Relaxed structures from a DFT study of the gas-phase reaction Ru(cyclo[CHCHCHCHN])(EtCp) + Si(OH)(OSiH3)3 → Ru(EtCp)(OH) + Si(OSiH3)3(cyclo[NCHCHCHCH]); second reactant: a molecular model of a lone silanol, surface modeled: silica

They can include metastable forms and fragments. Learned potentials proposed many of the starting structures.

A free molecule (7 C, 10 H, 1 O and 1 Ru atoms, singlet), relaxed in ωB97X-D3(BJ):
19
pbc="F F F"
Ru -1.133 1.126 -0.002
C 0.271 -1.99 1.222
H 0.025 -2.609 0.345
H -0.67 -1.58 1.622
H 0.712 -2.653 1.982
C 1.233 -0.861 0.86
H 1.505 -0.295 1.766
H 2.175 -1.282 0.463
C 0.685 0.109 -0.151
C 0.959 1.522 -0.195
H 1.552 2.069 0.538
C 0.295 2.085 -1.32
H 0.279 3.139 -1.593
C -0.412 1.036 -1.984
H -1.035 1.15 -2.871
C -0.163 -0.193 -1.279
H -0.544 -1.175 -1.555
O -2.647 0.617 0.98
H -3.088 -0.215 1.171

The reactants' complex (11 C, 23 H, 1 N, 4 O, 1 Ru and 4 Si atoms, singlet), relaxed in ωB97X-D3(BJ):
44
pbc="F F F"
Ru 2.261 -0.211 -0.444
C 0.542 2.944 0.754
H 0.457 2.594 -0.285
H 1.375 3.662 0.811
H -0.385 3.484 1
C 0.745 1.767 1.705
H 0.855 2.138 2.739
H -0.145 1.121 1.7
C 1.943 0.915 1.385
C 2.084 -0.478 1.694
H 1.328 -1.091 2.182
C 3.377 -0.912 1.261
H 3.783 -1.919 1.358
C 4.045 0.213 0.68
H 5.05 0.214 0.26
C 3.163 1.338 0.761
H 3.382 2.344 0.405
C 2.686 -0.508 -2.573
H 3.658 -0.377 -3.045
C 2.141 -1.713 -2.036
H 2.609 -2.696 -2.012
C 0.842 -1.382 -1.56
H 0.092 -2.035 -1.117
N 0.57 -0.046 -1.787
C 1.687 0.492 -2.394
H 1.704 1.534 -2.706
O -1.726 0.805 -0.618
H -0.877 0.594 -1.091
Si -2.462 -0.388 0.18
O -2.906 -1.616 -0.802
Si -3.439 -1.669 -2.357
H -4.398 -0.566 -2.617
H -4.109 -2.976 -2.566
H -2.289 -1.552 -3.29
O -3.772 0.259 0.887
Si -4.244 1.823 1.082
H -5.437 1.82 1.965
H -4.6 2.431 -0.224
H -3.164 2.619 1.719
O -1.507 -1.073 1.311
Si -1.292 -2.623 1.801
H -2.588 -3.262 2.139
H -0.618 -3.42 0.743
H -0.424 -2.598 3.005
